Relaxed point defects in C3S2 (Cmce)

Each is one defect in a periodic cell, named by the atoms that it adds and removes. Nearby atoms may have rearranged, and its site needn't be the most stable one. Unless it was free, the lattice is the bulk crystal's, which may come from another functional.

One C vacancy (C35S24, charge -2), loosely relaxed in r2SCAN+rVV10:
59
Lattice="9.197 -2.5713 0 0 10.2853 0 3.0657 -2.5713 12.9988" pbc="T T T"
C 9.202 2.552 0.045
C 2.974 2.496 0.068
C 9.125 -2.311 0.358
C 6.314 6.032 0.801
C 6.206 0.693 0.926
C 2.825 8.716 0.906
C 2.994 3.385 0.976
C 9.193 3.448 0.951
S 9.081 -1.382 1.677
S 6.141 1.779 2.04
S 6.209 7.007 2.003
S 2.832 -0.58 2.102
S 3.044 4.492 2.069
S 9.175 4.527 2.066
S 9.3 1.667 4.246
S 6.385 -0.808 4.284
S 3.253 1.92 4.418
S 6.223 4.454 4.395
S 3.168 7.054 4.421
S 9.416 -3.143 4.513
C 6.232 -1.781 5.487
C 9.286 0.727 5.479
C 3.212 0.879 5.571
C 6.192 3.431 5.56
C 3.081 6.045 5.599
C 9.263 6.046 5.604
C 9.264 -0.063 6.48
C 3.155 0.02 6.51
C 6.16 2.585 6.513
C 9.136 5.12 6.475
C 6.118 7.694 6.466
C 3.013 5.224 6.572
C 2.984 -0.859 7.42
C 9.173 -0.919 7.42
C 9.12 4.252 7.407
C 6.024 6.879 7.444
C 6.117 1.729 7.457
C 3.001 4.46 7.596
S 2.784 8.368 8.539
S 9.052 -1.967 8.557
S 6.068 0.689 8.606
S 9.13 3.205 8.556
S 5.904 5.901 8.645
S 2.988 3.543 8.845
S 9.222 5.71 10.837
S 6.072 -1.938 10.942
S 9.279 0.591 10.864
S 6.185 3.324 10.934
S 3.096 0.59 11.011
S 3.097 6.255 11.064
C 9.366 1.719 11.94
C 9.268 -3.578 12.025
C 6.013 4.429 12.023
C 6.041 -0.929 12.117
C 3.082 1.659 12.134
C 3.036 7.194 12.372
C 9.395 2.615 12.841
C 5.936 5.299 12.947
C 9.277 -2.737 12.985

One C vacancy (C35S24, charge -1, atomic moments summing to 0.6 μB), loosely relaxed in r2SCAN+rVV10:
59
Lattice="9.197 -2.5713 0 0 10.2853 0 3.0657 -2.5713 12.9988" pbc="T T T"
C 3.039 2.526 0.037
C 0.007 5.134 0.021
C 9.154 -2.29 0.405
C 6.182 6.037 0.841
C 6.164 0.753 0.917
C 3.056 3.416 0.946
C 9.187 3.437 0.948
C 2.912 8.688 0.923
S 9.158 -1.282 1.66
S 6.119 1.838 2.031
S 3.083 4.509 2.047
S 6.1 7.064 2.004
S 2.917 -0.579 2.096
S 9.157 4.493 2.083
S 9.302 1.672 4.236
S 6.306 -0.732 4.352
S 3.211 1.93 4.426
S 6.183 4.469 4.404
S 3.122 7.09 4.403
S 9.267 7.08 4.467
C 6.206 -1.752 5.527
C 9.285 0.718 5.466
C 3.171 0.885 5.573
C 6.17 3.431 5.559
C 9.211 6.011 5.589
C 3.063 6.058 5.565
C 9.264 -0.077 6.461
C 3.123 0.021 6.508
C 6.153 2.576 6.503
C 9.16 5.115 6.495
C 3.016 5.215 6.519
C 6.125 7.691 6.48
C 3.056 -0.858 7.43
C 9.192 -0.923 7.411
C 6.13 1.715 7.444
C 9.139 4.238 7.42
C 6.055 6.849 7.435
C 3.009 4.4 7.5
S 9.103 -1.959 8.566
S 2.985 -1.915 8.563
S 6.108 0.672 8.593
S 9.131 3.185 8.557
S 5.969 5.83 8.61
S 3.003 3.422 8.707
S 3.115 0.645 10.944
S 9.238 0.595 10.913
S 9.237 5.724 10.868
S 6.113 -1.954 10.952
S 6.163 3.288 10.951
S 3.039 6.191 11.179
C 9.245 -3.54 12.036
C 9.269 1.703 12
C 6.102 -0.914 12.101
C 3.091 1.695 12.087
C 6.055 4.387 12.05
C 3.037 7.188 12.43
C 9.279 2.598 12.905
C 9.238 -2.688 12.987
C 6.006 5.262 12.974

One interstitial C atom (C37S24, charge +2), loosely relaxed in r2SCAN+rVV10:
61
Lattice="9.197 -2.5713 0 0 10.2853 0 3.0657 -2.5713 12.9988" pbc="T T T"
C 9.112 2.66 0.01
C 5.991 5.221 0.126
C 6.072 -0.141 0.177
C 9.22 -1.715 0.884
C 3.133 3.313 0.905
C 9.084 3.608 0.866
C 2.917 8.48 0.924
C 6.094 0.764 1.075
C 5.944 6.096 1.058
S 9.03 4.74 1.921
S 2.921 -0.774 2.082
S 9.224 -0.714 2.069
S 3.111 4.346 2.061
S 6.106 1.861 2.171
S 5.903 7.156 2.182
S 9.593 2.079 3.865
S 3.218 1.797 4.427
S 6.198 4.549 4.401
S 2.718 6.828 4.439
S 9.237 7.074 4.446
S 6.546 -0.543 4.58
C 9.589 1.107 5.05
C 6.207 3.464 5.508
C 3.114 0.782 5.589
C 2.922 5.857 5.634
C 9.146 6.033 5.592
C 6.384 -1.627 5.674
C 9.565 0.292 6.063
C 6.211 2.564 6.412
C 9.081 5.157 6.517
C 6.254 -2.525 6.57
C 2.991 -0.044 6.556
C 3.032 5.014 6.582
C 9.527 -0.471 7.065
C 6.194 1.664 7.315
C 9.056 4.273 7.435
C 2.839 -0.869 7.518
C 3.097 4.142 7.516
C 6.132 6.858 7.464
C 9.457 -1.225 8.119
S 6.174 0.58 8.423
S 3.116 3.072 8.63
S 9.048 3.216 8.57
S 5.997 5.765 8.554
S 2.621 -1.835 8.707
S 9.363 -2.087 9.384
S 6.358 -1.967 10.83
S 6.012 3.135 10.901
S 3.051 5.81 10.854
S 9.249 0.807 10.991
S 3.018 0.578 11.099
S 9.031 5.547 11.208
C 6.302 -0.945 11.993
C 5.977 4.181 12.045
C 3.072 6.867 11.984
C 2.989 1.718 12.154
C 9.137 1.809 12.173
C 9.09 -3.634 12.296
C 3.084 -2.551 12.922
C 6.236 -0.101 12.949
C 5.974 5.048 12.982

One interstitial C atom (C37S24, charge -2), loosely relaxed in r2SCAN+rVV10:
61
Lattice="9.197 -2.5713 0 0 10.2853 0 3.0657 -2.5713 12.9988" pbc="T T T"
C 3.109 2.507 0.009
C 0.045 0.11 0.122
C 3.023 7.697 0.068
C 6.173 -0.058 0.192
C 6.094 5.84 0.817
C 3.081 3.398 0.921
C 9.168 3.547 0.854
C 3.044 8.622 0.945
C 9.253 -1.605 1.072
C 6.171 0.884 1.051
S 9.193 4.686 1.911
S 6.113 6.91 1.949
S 3.061 -0.55 2.029
S 3.025 4.465 2.046
S 6.172 1.993 2.142
S 9.247 -0.566 2.227
S 9.029 2.263 3.979
S 9.224 7.076 4.444
S 3.174 7.254 4.368
S 5.926 4.621 4.451
S 6.288 -0.708 4.597
S 2.879 1.9 4.718
C 9.092 1.143 5.114
C 2.983 6.145 5.445
C 6.131 3.464 5.481
C 9.225 6.056 5.612
C 6.211 -1.82 5.676
C 2.94 0.849 5.861
C 9.156 0.287 6.028
C 6.253 2.536 6.342
C 2.87 5.248 6.34
C 9.225 5.21 6.566
C 6.157 7.538 6.551
C 3.038 -0.041 6.771
C 9.239 -0.573 7.006
C 6.338 1.638 7.245
C 2.816 4.352 7.25
C 6.069 6.609 7.417
C 9.211 4.349 7.504
C 3.169 -0.953 7.647
C 9.334 -1.36 7.977
S 6.397 0.576 8.378
S 2.758 3.28 8.37
S 5.932 5.475 8.473
S 9.185 3.293 8.641
S 3.371 -2.088 8.701
S 9.435 -2.374 9.207
S 9.177 0.499 10.789
S 6.24 -2.038 10.987
S 3.11 0.624 10.979
S 6.095 3.134 11.058
S 3.047 5.829 11.115
S 9.147 5.572 11.281
C 9.152 1.532 11.948
C 6.196 -0.961 12.102
C 3.068 1.7 12.096
C 6.083 4.22 12.17
C 3.085 6.92 12.225
C 9.2 -3.575 12.337
C 9.152 2.38 12.905
C 12.223 0.041 12.987

One interstitial C atom (C37S24, charge +1, atomic moments summing to 0.6 μB), loosely relaxed in r2SCAN+rVV10:
61
Lattice="9.197 -2.5713 0 0 10.2853 0 3.0657 -2.5713 12.9988" pbc="T T T"
C 3.132 2.52 0.041
C 9.156 2.637 0.029
C 2.941 7.635 0.012
C 6.106 -0.103 0.141
C 6.03 5.159 0.077
C 9.21 -1.754 0.872
C 9.106 3.591 0.872
C 2.948 8.516 0.934
C 6.135 0.816 1.023
C 3.099 3.399 0.963
C 6.014 6.046 0.995
S 9.04 4.736 1.916
S 9.212 -0.716 2.025
S 2.953 -0.71 2.066
S 6.157 1.922 2.111
S 3.073 4.47 2.086
S 6.005 7.117 2.114
S 9.566 2.162 3.853
S 6.187 4.528 4.44
S 3.159 1.874 4.453
S 9.232 7.044 4.466
S 6.343 -0.612 4.559
S 3.161 7.077 4.558
C 9.516 1.153 5.019
C 6.182 3.444 5.549
C 3.077 0.844 5.607
C 9.18 5.976 5.589
C 6.266 -1.684 5.675
C 3.122 5.999 5.673
C 9.446 0.317 5.996
C 6.179 2.544 6.452
C 9.136 5.088 6.503
C 6.203 -2.571 6.589
C 2.982 0.001 6.559
C 3.082 5.097 6.574
C 9.341 -0.489 6.969
C 6.167 1.651 7.361
C 9.113 4.212 7.43
C 2.868 -0.844 7.509
C 3.061 4.196 7.478
C 6.138 6.821 7.497
C 9.218 -1.289 7.968
S 6.156 0.573 8.476
S 3.033 3.108 8.579
S 9.097 3.165 8.573
S 6.07 5.742 8.608
S 2.712 -1.852 8.672
S 9.056 -2.228 9.181
S 3.062 5.751 10.861
S 6.236 -1.964 10.96
S 9.242 0.662 11.014
S 6.075 3.122 10.959
S 3.091 0.582 11.09
S 9.11 5.54 11.217
C 3.07 6.806 11.994
C 6.224 -0.917 12.103
C 6.029 4.183 12.089
C 3.054 1.703 12.161
C 9.158 1.715 12.15
C 9.143 -3.614 12.278
C 3.076 7.675 12.928

One interstitial C atom (C37S24, charge -1, atomic moments summing to 0.6 μB), loosely relaxed in r2SCAN+rVV10:
61
Lattice="9.197 -2.5713 0 0 10.2853 0 3.0657 -2.5713 12.9988" pbc="T T T"
C 3.088 2.508 0.001
C 9.16 2.641 0.001
C 6.166 -0.084 0.124
C 0.054 0.066 0.065
C 3.048 7.701 0.054
C 3.08 3.4 0.911
C 9.168 3.58 0.863
C 6.096 5.884 0.894
C 3.066 8.608 0.948
C 9.247 -1.647 1.01
C 6.172 0.833 1.009
S 9.181 4.725 1.91
S 3.079 -0.584 2.049
S 3.049 4.47 2.033
S 6.1 6.961 2.015
S 6.183 1.923 2.116
S 9.233 -0.605 2.158
S 9.252 2.266 3.958
S 3.253 7.19 4.398
S 6.123 4.553 4.495
S 9.282 7.088 4.481
S 6.333 -0.716 4.599
S 3.099 1.916 4.567
C 9.229 1.17 5.098
C 3.05 6.089 5.476
C 6.155 3.457 5.592
C 9.243 6.039 5.622
C 6.248 -1.793 5.711
C 3.1 0.842 5.686
C 9.215 0.314 6.022
C 2.924 5.192 6.371
C 6.167 2.554 6.491
C 3.096 -0.047 6.599
C 9.205 5.17 6.553
C 6.175 7.598 6.618
C 9.199 -0.538 7.001
C 2.858 4.302 7.284
C 6.176 1.664 7.402
C 3.09 -0.936 7.512
C 9.165 4.293 7.477
C 6.047 6.69 7.504
C 9.181 -1.34 7.969
S 2.792 3.232 8.406
S 6.191 0.59 8.52
S 9.126 3.226 8.601
S 5.852 5.581 8.572
S 3.096 8.269 8.625
S 9.124 -2.352 9.181
S 9.182 0.551 10.862
S 6.162 -2.036 10.978
S 3.042 0.652 10.991
S 6.113 3.146 11.041
S 3.074 5.795 11.05
S 9.207 5.523 11.237
C 9.164 1.579 12.022
C 6.15 -0.959 12.093
C 3.036 1.733 12.105
C 6.108 4.229 12.151
C 3.1 6.883 12.16
C 9.222 -3.606 12.274
C 9.159 2.426 12.978

One interstitial S atom (C36S25, charge +2), loosely relaxed in r2SCAN+rVV10:
61
Lattice="9.197 -2.5713 0 0 10.2853 0 3.0657 -2.5713 12.9988" pbc="T T T"
C 6.141 5.133 0.036
C 0.196 0.003 0.112
C 3.052 7.842 0.056
C 3.142 3.491 0.715
C 6.07 0.955 0.85
C 9.202 3.525 0.884
C 6.129 6.028 0.946
C 3.151 8.697 0.992
C 0.507 0.75 1.067
S 3.142 4.51 1.884
S 6.055 2.005 1.997
S 9.183 4.51 2.08
S 6.107 7.101 2.065
S 3.292 -0.558 2.151
S 1.058 1.567 2.326
S 8.644 0.524 2.655
S 9.604 1.619 4.1
S 2.966 7.129 4.333
S 6.29 4.504 4.4
S 5.956 -0.66 4.579
S 3.415 2.098 4.554
S 9.024 7.1 4.592
C 9.432 0.684 5.422
C 2.874 6.065 5.45
C 6.297 3.458 5.543
C 3.183 1.011 5.635
C 5.927 -1.751 5.681
C 9.071 6.038 5.72
C 9.29 -0.106 6.371
C 2.783 5.172 6.363
C 3.011 0.116 6.524
C 6.282 2.595 6.482
C 9.098 5.163 6.648
C 5.907 7.63 6.578
C 9.138 -0.963 7.349
C 2.788 4.319 7.311
C 2.941 -0.777 7.433
C 6.198 1.742 7.426
C 5.865 6.711 7.459
C 9.101 4.274 7.563
S 8.929 -1.979 8.458
S 2.766 3.271 8.453
S 5.823 5.602 8.545
S 2.861 -1.842 8.553
S 6.099 0.712 8.578
S 9.107 3.203 8.685
S 6.096 -1.957 10.789
S 3.098 0.759 10.856
S 9.14 5.847 10.876
S 9.238 0.644 10.96
S 6.118 3.304 11.025
S 2.75 5.938 10.971
C 6.159 -0.849 11.877
C 9.159 -3.379 12.006
C 3.082 1.818 11.988
C 9.211 1.687 12.108
C 6.111 4.379 12.137
C 3.024 6.898 12.13
C 6.198 0.059 12.773
C 9.169 -2.5 12.933
C 3.076 2.695 12.915

One interstitial S atom (C36S25, charge -2), loosely relaxed in r2SCAN+rVV10:
61
Lattice="9.197 -2.5713 0 0 10.2853 0 3.0657 -2.5713 12.9988" pbc="T T T"
C 6.001 0.022 0.015
C 2.98 2.715 0.001
C 6.123 5.921 0.811
C 3.03 8.629 0.796
C 5.927 0.907 0.929
C 3.043 3.594 0.923
C 9.259 3.89 0.862
C 9.099 -2.509 1.133
S 9.104 0.544 1.431
S 2.96 -0.615 1.94
S 6.099 6.984 1.941
S 5.793 1.982 2.039
S 3.183 4.656 2.047
S 9.075 -1.308 2.201
S 9.247 4.668 2.206
S 6.228 -0.662 4.335
S 9.34 1.735 4.336
S 3.123 7.227 4.335
S 6.268 4.536 4.425
S 3.106 1.744 4.521
S 9.276 7.036 4.615
C 6.134 -1.686 5.5
C 9.266 0.769 5.539
C 3.091 6.155 5.462
C 6.22 3.47 5.551
C 3.089 0.73 5.705
C 9.273 5.923 5.695
C 6.063 -2.536 6.446
C 3.055 5.263 6.369
C 9.189 -0.102 6.477
C 6.181 2.589 6.472
C 9.254 5.001 6.574
C 3.064 -0.095 6.673
C 3.014 4.385 7.296
C 9.113 -0.973 7.397
C 6.142 1.709 7.394
C 6.008 6.88 7.378
C 9.236 4.125 7.497
C 3.04 -0.865 7.694
S 2.97 3.316 8.42
S 9.018 -2.043 8.527
S 6.096 0.649 8.525
S 5.934 5.831 8.518
S 9.23 3.078 8.641
S 3.022 -1.808 8.927
S 3.03 5.718 10.543
S 3.103 1.146 10.822
S 6.34 3.237 10.828
S 9.04 0.457 10.907
S 5.883 -1.893 11.049
S 9.361 5.759 11.019
C 3.128 2.292 11.88
C 6.226 4.313 11.942
C 3.009 6.564 11.881
C 9.148 1.565 11.992
C 9.191 -3.441 12.112
C 5.982 -0.771 12.117
C 3.14 3.164 12.808
C 9.201 2.467 12.889
C 12.177 4.686 12.948
C 6.158 5.193 12.859

One interstitial S atom (C36S25, charge +1, atomic moments summing to 0.6 μB), loosely relaxed in r2SCAN+rVV10:
61
Lattice="9.197 -2.5713 0 0 10.2853 0 3.0657 -2.5713 12.9988" pbc="T T T"
C 0.147 -0.04 0.002
C 6.16 5.161 0.009
C 3.1 7.792 0.034
C 3.121 3.514 0.695
C 6.037 1.016 0.875
C 9.195 3.534 0.888
C 6.163 6.049 0.925
C 0.461 0.707 0.964
C 3.191 8.645 0.974
S 3.098 4.537 1.86
S 5.958 2.078 2.003
S 3.325 -0.618 2.139
S 9.187 4.523 2.077
S 6.162 7.116 2.05
S 1.044 1.506 2.209
S 8.636 0.349 2.612
S 9.446 1.615 4.143
S 2.98 7.095 4.35
S 6.26 4.532 4.431
S 5.957 -0.644 4.58
S 3.334 2.104 4.561
S 9.059 7.114 4.578
C 9.283 0.746 5.479
C 2.919 6.053 5.491
C 3.141 1.014 5.646
C 6.264 3.475 5.565
C 5.938 -1.733 5.683
C 9.097 6.047 5.705
C 9.168 -0.059 6.437
C 2.863 5.183 6.424
C 3.007 0.113 6.537
C 6.249 2.602 6.495
C 9.118 5.164 6.623
C 5.927 7.649 6.582
C 9.074 -0.909 7.409
C 2.953 -0.779 7.446
C 6.174 1.741 7.432
C 2.854 4.317 7.358
C 9.111 4.28 7.542
C 5.895 6.731 7.463
S 8.967 -1.944 8.538
S 2.837 3.258 8.492
S 5.865 5.62 8.549
S 2.903 -1.849 8.565
S 6.089 0.699 8.574
S 9.098 3.218 8.672
S 6.12 -1.976 10.811
S 3.085 0.744 10.882
S 9.234 0.657 10.947
S 2.827 5.846 10.871
S 9.223 5.862 10.948
S 6.162 3.264 10.994
C 6.161 -0.85 11.882
C 3.072 1.817 12.002
C 3.008 6.848 12.029
C 9.204 -3.345 12.06
C 9.22 1.711 12.086
C 6.154 4.337 12.112
C 6.192 0.074 12.761
C 3.065 2.701 12.92
C 9.183 -2.453 12.973

One interstitial S atom (C36S25, charge -1, atomic moments summing to 0.5 μB), loosely relaxed in r2SCAN+rVV10:
61
Lattice="9.197 -2.5713 0 0 10.2853 0 3.0657 -2.5713 12.9988" pbc="T T T"
C 5.996 0.041 0.031
C 6.113 5.957 0.837
C 3.021 8.641 0.809
C 5.917 0.923 0.948
C 3.035 3.583 0.92
C 9.246 3.769 0.871
C 9.107 -2.346 1.005
S 9.081 0.582 1.485
S 2.971 -0.598 1.95
S 3.178 4.645 2.041
S 6.059 7.029 1.956
S 5.779 1.993 2.062
S 9.099 -1.277 2.2
S 9.214 4.592 2.186
S 3.127 7.25 4.337
S 6.195 -0.66 4.371
S 9.28 1.769 4.394
S 6.271 4.54 4.442
S 3.083 1.846 4.486
S 9.271 7.025 4.652
C 3.095 6.162 5.442
C 6.134 -1.695 5.526
C 9.218 0.775 5.574
C 6.227 3.467 5.56
C 3.08 0.822 5.654
C 9.27 5.916 5.734
C 3.061 5.256 6.336
C 6.081 -2.554 6.466
C 9.158 -0.106 6.501
C 6.191 2.579 6.474
C 3.07 -0.018 6.611
C 9.257 5 6.617
C 3.016 4.337 7.219
C 9.113 -0.975 7.426
C 6.157 1.699 7.396
C 6.039 6.852 7.388
C 9.232 4.117 7.535
C 3.053 -0.833 7.593
S 2.973 3.227 8.297
S 6.113 0.64 8.527
S 5.987 5.792 8.518
S 9.065 -2.034 8.567
S 9.208 3.06 8.666
S 3.038 -1.823 8.787
S 3.039 5.658 10.574
S 3.152 1.079 10.79
S 6.31 3.235 10.855
S 5.928 -1.895 11.033
S 9.097 0.476 10.951
S 9.331 5.785 11.023
C 3.149 2.18 11.884
C 3.013 6.559 11.861
C 9.172 1.586 12.031
C 6.203 4.315 11.963
C 9.18 -3.418 12.124
C 5.986 -0.781 12.112
C 3.139 3.054 12.813
C 9.21 2.495 12.924
C 12.186 4.723 12.906
C 6.135 5.2 12.877
C 6.036 0.132 12.997

C in place of one S atom (C37S23, charge -2), loosely relaxed in r2SCAN+rVV10:
60
Lattice="9.197 -2.5713 0 0 10.2853 0 3.0657 -2.5713 12.9988" pbc="T T T"
C 6.222 0.015 0.075
C 9.192 2.538 0.09
C 3.077 3.361 0.825
C 6.104 5.957 0.798
C 3.055 8.612 0.887
C 9.211 -1.687 0.98
C 6.177 0.857 1.028
C 9.162 3.364 1.063
S 6.069 7.036 1.917
S 3.079 -0.621 2.027
S 2.957 4.379 2.001
S 9.184 -0.711 2.185
S 6.133 1.899 2.181
S 9.128 4.371 2.241
S 6.155 -0.696 4.361
S 3.052 1.981 4.416
S 6.131 4.577 4.405
S 3.013 7.008 4.351
S 9.251 1.661 4.474
S 9.24 7.091 4.55
C 6.161 -1.708 5.537
C 6.21 3.458 5.485
C 2.899 5.92 5.459
C 3.018 0.955 5.578
C 9.158 0.655 5.73
C 9.198 6.024 5.674
C 6.229 2.558 6.383
C 2.868 5.058 6.397
C 6.14 -2.556 6.489
C 3.004 0.097 6.522
C 9.165 5.138 6.589
C 9.072 -0.136 6.694
C 6.201 1.695 7.324
C 2.874 4.207 7.347
C 3.006 -0.785 7.439
C 6.104 6.866 7.424
C 9.149 4.257 7.508
C 8.932 -0.929 7.758
S 3.043 -1.872 8.548
S 6.134 0.673 8.488
S 2.939 3.197 8.525
S 6.013 5.788 8.539
S 9.133 3.194 8.637
C 8.758 -1.687 8.756
S 6.547 -1.805 10.674
S 9.346 6.213 10.689
S 9.394 0.515 10.878
S 3.186 0.7 10.945
S 6.099 3.214 10.916
S 3.109 5.857 10.926
C 6.33 -0.867 11.887
C 9.32 -3.291 12.023
C 9.295 1.591 11.989
C 6.102 4.282 12.041
C 3.12 1.701 12.13
C 3.102 6.92 12.059
C 6.241 -0.035 12.861
C 9.204 2.494 12.891
C 3.096 -2.496 12.989
C 6.106 5.166 12.959

C in place of one S atom (C37S23, charge -1, atomic moments summing to 0.6 μB), loosely relaxed in r2SCAN+rVV10:
60
Lattice="9.197 -2.5713 0 0 10.2853 0 3.0657 -2.5713 12.9988" pbc="T T T"
C 6.207 0.028 0.069
C 9.201 2.555 0.069
C 6.123 5.958 0.789
C 9.228 -1.7 0.908
C 3.099 3.408 0.862
C 3.045 8.621 0.899
C 6.188 0.87 1.022
C 9.171 3.404 1.019
S 6.079 7.042 1.9
S 3.056 -0.605 2.03
S 3.023 4.459 2.008
S 9.235 -0.67 2.067
S 6.168 1.909 2.181
S 9.134 4.435 2.18
S 6.161 -0.723 4.403
S 3.075 1.992 4.423
S 6.14 4.577 4.415
S 3.056 7.064 4.379
S 9.232 1.759 4.52
S 9.246 7.078 4.502
C 6.114 -1.77 5.55
C 6.179 3.48 5.51
C 3.013 5.994 5.503
C 3.043 0.947 5.567
C 9.204 6.022 5.638
C 9.134 0.723 5.722
C 6.18 2.585 6.416
C 2.985 5.12 6.429
C 3.024 0.079 6.5
C 6.075 7.655 6.486
C 9.17 5.147 6.563
C 9.058 -0.103 6.67
C 6.156 1.708 7.343
C 3.023 -0.797 7.424
C 2.973 4.247 7.357
C 6.039 6.787 7.418
C 9.151 4.282 7.498
C 8.945 -0.945 7.67
S 3.046 -1.867 8.545
S 6.108 0.662 8.487
S 2.961 3.191 8.49
S 9.132 3.229 8.637
S 5.988 5.73 8.552
C 8.84 -1.727 8.673
S 6.39 -1.88 10.792
S 9.332 6.056 10.793
S 9.286 0.501 10.881
S 3.17 0.685 10.95
S 3.083 5.799 10.899
S 6.138 3.201 10.952
C 6.276 -0.875 11.974
C 9.255 1.582 11.986
C 3.085 6.858 12.032
C 9.299 -3.324 12.057
C 3.118 1.707 12.118
C 6.117 4.278 12.065
C 6.225 -0.022 12.925
C 9.226 2.488 12.887
C 3.09 -2.556 12.961
C 6.104 5.17 12.976

S in place of one C atom (C35S25, charge +2), loosely relaxed in r2SCAN+rVV10:
60
Lattice="9.197 -2.5713 0 0 10.2853 0 3.0657 -2.5713 12.9988" pbc="T T T"
C 6.395 0.359 0.271
C 9.062 3.805 0.25
C 2.85 3.441 0.821
C 3.31 8.578 0.808
C 5.936 5.885 0.867
S 9.184 5.242 0.993
C 6.254 1.25 1.18
C 9.335 -1.834 1.492
S 2.681 4.522 1.918
S 3.326 -0.682 1.974
S 6.024 6.877 2.059
S 6.09 2.319 2.283
S 9.169 -1.243 2.889
S 9.136 1.728 4.274
S 9.568 6.365 4.253
S 3.276 6.95 4.34
S 6.137 -0.658 4.351
S 3.134 1.969 4.443
S 6.19 4.561 4.778
C 6.156 -1.701 5.502
C 9.149 0.758 5.493
C 3.095 0.883 5.549
C 3.081 5.949 5.506
C 9.391 5.607 5.604
C 6.133 3.446 5.848
C 6.147 -2.556 6.446
C 9.154 -0.077 6.454
C 3.07 -0.012 6.457
C 2.935 5.122 6.468
C 6.08 2.527 6.734
C 9.271 4.954 6.685
C 9.134 -0.956 7.383
C 3.076 -0.904 7.368
C 2.872 4.312 7.447
C 6.085 6.862 7.379
C 6.025 1.607 7.611
C 9.199 4.28 7.767
S 3.098 -1.974 8.49
S 9.106 -2.028 8.5
S 6.01 5.808 8.514
S 5.974 0.488 8.686
S 2.824 3.347 8.667
S 9.124 3.447 9.071
S 2.961 0.697 10.638
S 9.015 0.593 10.799
S 6.058 3.23 10.813
S 6.331 -2.06 10.977
S 2.999 5.93 10.999
S 9.66 -4.125 11.195
C 2.889 1.779 11.701
C 6.209 4.281 11.936
C 6.203 -0.943 12.046
C 8.979 1.626 11.952
C 9.526 -3.086 12.348
C 12.081 0.215 12.543
C 3.113 6.326 12.554
S 3.379 -2.193 12.917
C 6.056 -0.032 12.926
C 8.966 2.487 12.896
C 6.331 5.155 12.86

S in place of one C atom (C35S25, charge -2), loosely relaxed in r2SCAN+rVV10:
60
Lattice="9.197 -2.5713 0 0 10.2853 0 3.0657 -2.5713 12.9988" pbc="T T T"
C 9.17 2.549 0.027
C 3.076 7.661 0.033
C 6.088 5.178 0.052
C 2.549 2.44 0.392
C 0.575 1.016 0.663
C 5.975 0.936 0.861
C 9.157 3.406 0.968
C 6.093 6.022 1.009
C 3.064 8.492 1
C 2.905 3.35 1.165
S 5.959 1.996 1.986
S 9.199 -0.898 2.11
S 9.112 4.455 2.11
S 6.201 7.081 2.136
S 3.044 -0.772 2.165
S 3.401 4.488 2.187
S 9.349 1.784 4.229
S 2.97 1.929 4.15
S 6.211 -0.539 4.364
S 3.168 7.033 4.453
S 9.238 7.029 4.47
S 6.103 4.341 4.564
C 9.276 0.828 5.439
C 3.05 0.961 5.358
C 6.201 -1.585 5.511
C 9.251 5.941 5.578
C 3.122 5.979 5.591
C 6.105 3.298 5.713
C 3.087 0.144 6.344
C 6.21 -2.454 6.441
C 9.236 0.007 6.42
C 9.247 5.04 6.481
C 3.08 5.11 6.522
C 6.091 2.43 6.65
C 3.08 -0.703 7.293
C 9.23 -0.833 7.373
C 3.054 4.236 7.448
C 9.213 4.18 7.419
C 6.247 6.987 7.397
C 6.101 1.567 7.587
S 3.083 -1.754 8.445
S 9.232 -1.862 8.54
S 9.179 3.149 8.578
S 3.019 3.182 8.586
S 6.265 5.985 8.576
S 6.134 0.525 8.741
S 3.431 5.949 10.454
S 2.974 0.701 10.891
S 6.191 3.215 10.921
S 9.214 5.828 10.883
S 9.215 0.679 10.983
S 5.119 -2.043 11.481
C 3.789 7.142 11.547
C 9.109 -3.385 12.005
C 3.015 1.709 12.068
C 9.171 1.734 12.124
C 6.154 4.246 12.078
C 9.045 -2.507 12.923
S 12.009 4.819 12.935
C 4.79 -1.144 12.955

S in place of one C atom (C35S25, charge +1, atomic moments summing to 0.5 μB), loosely relaxed in r2SCAN+rVV10:
60
Lattice="9.197 -2.5713 0 0 10.2853 0 3.0657 -2.5713 12.9988" pbc="T T T"
C 6.321 0.236 0.203
C 9.126 3.823 0.501
C 3.251 8.57 0.82
C 2.891 3.404 0.857
C 5.929 5.902 0.873
C 6.238 1.138 1.104
S 9.183 5.328 1.055
C 9.296 -1.721 1.31
S 3.245 -0.685 1.982
S 2.707 4.478 1.96
S 5.998 6.923 2.041
S 6.129 2.219 2.207
S 9.233 -1.023 2.678
S 9.407 6.491 4.319
S 6.14 -0.635 4.352
S 3.155 1.97 4.446
S 9.127 1.951 4.394
S 3.21 6.96 4.377
S 6.165 4.549 4.714
C 6.149 -1.687 5.493
C 9.142 0.886 5.523
C 3.061 5.945 5.539
C 3.109 0.89 5.559
C 9.335 5.645 5.622
C 6.142 3.444 5.798
C 6.137 -2.552 6.429
C 9.145 -0.016 6.423
C 3.077 0 6.471
C 2.946 5.106 6.492
C 6.121 2.532 6.69
C 9.27 4.948 6.685
C 9.14 -0.922 7.323
C 3.072 -0.873 7.4
C 2.902 4.257 7.44
C 6.085 6.865 7.361
C 6.104 1.608 7.567
C 9.215 4.208 7.721
S 9.132 -2.015 8.42
S 3.075 -1.929 8.536
S 6.025 5.808 8.493
S 6.094 0.489 8.64
S 2.87 3.229 8.602
S 9.153 3.292 8.971
S 6.109 3.221 10.814
S 9.095 0.535 10.875
S 3.109 0.709 10.854
S 6.326 -2.052 10.964
S 2.98 5.811 11.006
S 9.424 6.034 11.124
C 3.022 1.841 11.894
C 6.207 4.271 11.946
C 9.022 1.598 12
C 6.224 -0.959 12.06
C 9.39 -3.204 12.271
C 3.065 6.283 12.53
C 12.174 0.271 12.713
S 3.237 -2.162 12.767
C 8.974 2.481 12.922
C 6.291 5.141 12.877
C 6.104 -0.063 12.959
